Relaxed surfaces of CdMg4S5 (I-4)

Miller indices refer to the conventional cell with roughly a = 9.0 Å, c = 5.7 Å. A slab's termination, or an adsorbate's site, needn't be the most stable one. Unless it was free, the lattice is the bulk crystal's, which may come from another functional.

A (210) slab (6 Cd, 24 Mg and 30 S atoms), relaxed in r2SCAN+rVV10:
60
Lattice="5.6887 0 0 0 20.0979 0 0 0 24.5489" pbc="T T F"
S 4.199 20.087 7.049
S 4.343 3.957 7.143
S 4.325 8.11 7.132
S 4.252 12.063 7.183
S 4.268 16.077 7.175
Mg 3.093 2.005 7.588
Mg 3.089 10.061 7.621
Mg 3.106 14.075 7.624
Mg 3.096 18.075 7.602
Cd 3.16 6.03 7.679
Cd 5.583 0.001 9.145
Mg 5.624 4.009 9.192
Mg 5.628 8.062 9.17
Mg 5.625 12.045 9.167
S 1.313 14.063 9.231
Mg 5.625 16.081 9.17
S 1.396 2.053 9.288
S 1.295 6.035 9.348
S 1.359 10.052 9.295
S 1.39 18.044 9.295
S 4.201 4.02 11.224
S 4.156 8.031 11.164
S 4.262 12 11.231
S 4.252 16.142 11.224
S 4.152 0.004 11.286
Mg 2.774 2.024 11.32
Mg 2.771 6.013 11.312
Mg 2.779 10.052 11.303
Cd 2.78 14.069 11.329
Mg 2.764 18.088 11.33
Mg 5.609 4.019 13.219
Cd 5.624 8.039 13.22
Mg 5.623 12.055 13.246
Mg 5.616 16.095 13.237
Mg 5.619 20.084 13.229
S 1.307 2.005 13.263
S 1.408 5.966 13.325
S 1.417 10.108 13.318
S 1.357 18.088 13.325
S 1.311 14.077 13.385
S 4.14 16.072 15.201
S 4.234 4.064 15.254
S 4.157 8.045 15.318
S 4.203 12.056 15.254
S 4.241 20.054 15.261
Cd 2.739 2.009 15.404
Mg 2.78 6.027 15.379
Mg 2.781 10.063 15.382
Mg 2.784 14.045 15.379
Mg 2.78 18.099 15.356
Mg 0.251 4.033 16.947
Mg 0.261 8.033 16.925
Mg 0.244 12.046 16.928
Cd 0.316 16.078 16.869
Mg 0.248 0.005 16.961
S 1.424 6.03 17.374
S 1.407 10.045 17.366
S 1.481 13.998 17.417
S 1.499 18.151 17.406
S 1.354 2.02 17.5

A (132) slab (6 Cd, 24 Mg and 30 S atoms), relaxed in r2SCAN+rVV10 with the first 20 atoms held:
60
Lattice="6.963 0 0 -2.3154 16.4138 0 0 0 24.5641" pbc="T T F"
S 1.129 4.124 11.211
S 5.771 0.855 11.343
Mg 5.796 3.295 11.271
Mg 1.152 6.566 11.291
S 3.477 7.309 11.276
Cd 3.486 9.849 11.279
S -1.082 10.695 11.288
Mg -1.141 13.137 11.272
S 1.166 13.953 11.279
Mg 1.173 16.4 11.284
S 4.615 13.974 13.222
Mg 6.953 0.002 13.302
S 2.315 0.745 13.287
Cd 2.324 3.285 13.29
S 4.719 4.131 13.298
Mg 4.66 6.572 13.283
S 0.004 7.389 13.29
Mg 0.011 9.836 13.294
Mg 2.319 13.145 13.281
S 2.294 10.705 13.353
S 5.807 0.817 7.07
S 1.222 3.976 7.156
S 3.622 7.363 7.169
S -1.115 10.642 7.188
S 1.199 13.933 7.204
Mg 6.033 3.107 7.597
Mg 3.738 9.682 7.602
Mg -0.906 12.95 7.603
Mg 1.411 16.245 7.587
Cd 1.456 6.354 7.674
Cd 6.915 0.034 9.191
Mg 2.317 3.286 9.204
Mg 4.637 6.57 9.218
Mg -0.026 9.874 9.203
S 2.273 10.701 9.208
Mg 2.292 13.151 9.217
S 2.368 0.846 9.291
S 4.629 4.114 9.273
S 4.621 13.903 9.279
S -0.046 7.435 9.35
S 3.44 7.428 15.217
S 5.79 0.824 15.29
S -1.179 10.618 15.29
S 1.215 13.99 15.294
Mg 3.471 0.018 15.354
Mg 5.786 3.271 15.361
S 1.108 4.155 15.354
Mg 1.147 6.603 15.35
Mg 3.458 9.87 15.374
Cd -1.197 13.166 15.374
Cd 4.946 6.358 16.902
Mg 2.546 3.104 16.962
Mg 0.264 9.69 16.972
Mg 2.585 12.965 16.981
Mg -2.076 16.243 16.968
S 2.355 0.789 17.353
S 4.692 3.978 17.403
S 0.143 7.375 17.416
S 2.374 10.656 17.387
S 4.666 13.954 17.498

A (310) slab (8 Cd, 32 Mg and 40 S atoms), relaxed in r2SCAN+rVV10 with the first 30 atoms held:
80
Lattice="11.3773 0 0 2.8443 14.2114 0 0 0 25.7491" pbc="T T F"
S 4.216 11.667 10.944
S 9.905 11.667 10.944
Mg 2.841 9.663 11.186
Mg 8.53 9.663 11.186
S 4.317 7.733 11.44
S 10.006 7.733 11.44
Cd 2.844 5.685 11.738
Cd 8.533 5.685 11.738
S 4.317 3.636 12.036
S 10.006 3.636 12.036
Mg 2.841 1.706 12.29
Mg 8.53 1.706 12.29
S 7.06 13.913 12.532
S 12.749 13.913 12.532
Mg 5.692 11.921 12.875
Mg 11.381 11.921 12.875
S 7.111 9.948 13.159
S 12.799 9.948 13.159
Mg 5.692 7.975 13.444
Mg 11.381 7.975 13.444
S 1.372 5.983 13.786
S 7.06 5.983 13.786
Mg 5.685 3.979 14.028
Mg 11.374 3.979 14.028
S 1.473 2.048 14.283
S 7.161 2.048 14.283
Cd 0 0 14.581
Cd 5.689 0 14.581
S 4.317 12.163 14.879
S 10.006 12.163 14.879
S 5.048 7.137 7.261
S 9.694 7.083 7.37
Mg 7.429 7.787 7.368
S 10.121 3.063 8.029
S 4.368 3.22 7.98
Mg 3.494 5.428 8.014
Mg 8.896 5.031 8.189
S 12.954 13.405 8.504
S 7.258 13.509 8.467
Mg 8.885 1.189 8.724
Mg 3.168 1.316 8.662
S 12.937 9.274 9.152
S 7.176 9.408 9.178
Cd 5.991 11.593 9.227
Mg 11.289 7.515 9.285
Cd 11.797 11.4 9.29
S 1.495 5.521 9.531
Mg 5.65 7.516 9.541
S 7.064 5.441 9.725
Mg 5.689 3.432 9.984
Mg 11.489 3.497 9.978
S 1.434 1.45 10.328
S 7.105 1.447 10.321
Mg 2.838 13.674 10.548
Mg 8.542 13.665 10.541
Mg 2.821 10.233 15.189
Mg 8.546 10.228 15.187
S 4.203 8.214 15.364
S 9.902 8.193 15.366
Mg 8.642 6.131 15.774
Mg 2.848 6.208 15.771
S 4.277 4.227 15.962
Mg 2.804 2.2 16.198
S 10.067 4.117 16.154
Mg 8.449 2.148 16.454
Mg 11.737 12.449 16.542
S 4.224 0.244 16.63
Mg 5.944 12.364 16.594
S 9.986 0.303 16.676
Cd 6.098 8.443 16.969
Cd 11.768 8.381 17.028
S 12.938 10.53 17.226
S 7.29 10.566 17.242
Mg 6.048 4.624 17.57
Mg 12 4.25 17.736
S 1.599 6.414 17.826
S 7.361 6.533 17.8
Mg 4.568 1.88 18.395
S 6.839 2.56 18.37
S 2.201 2.566 18.483
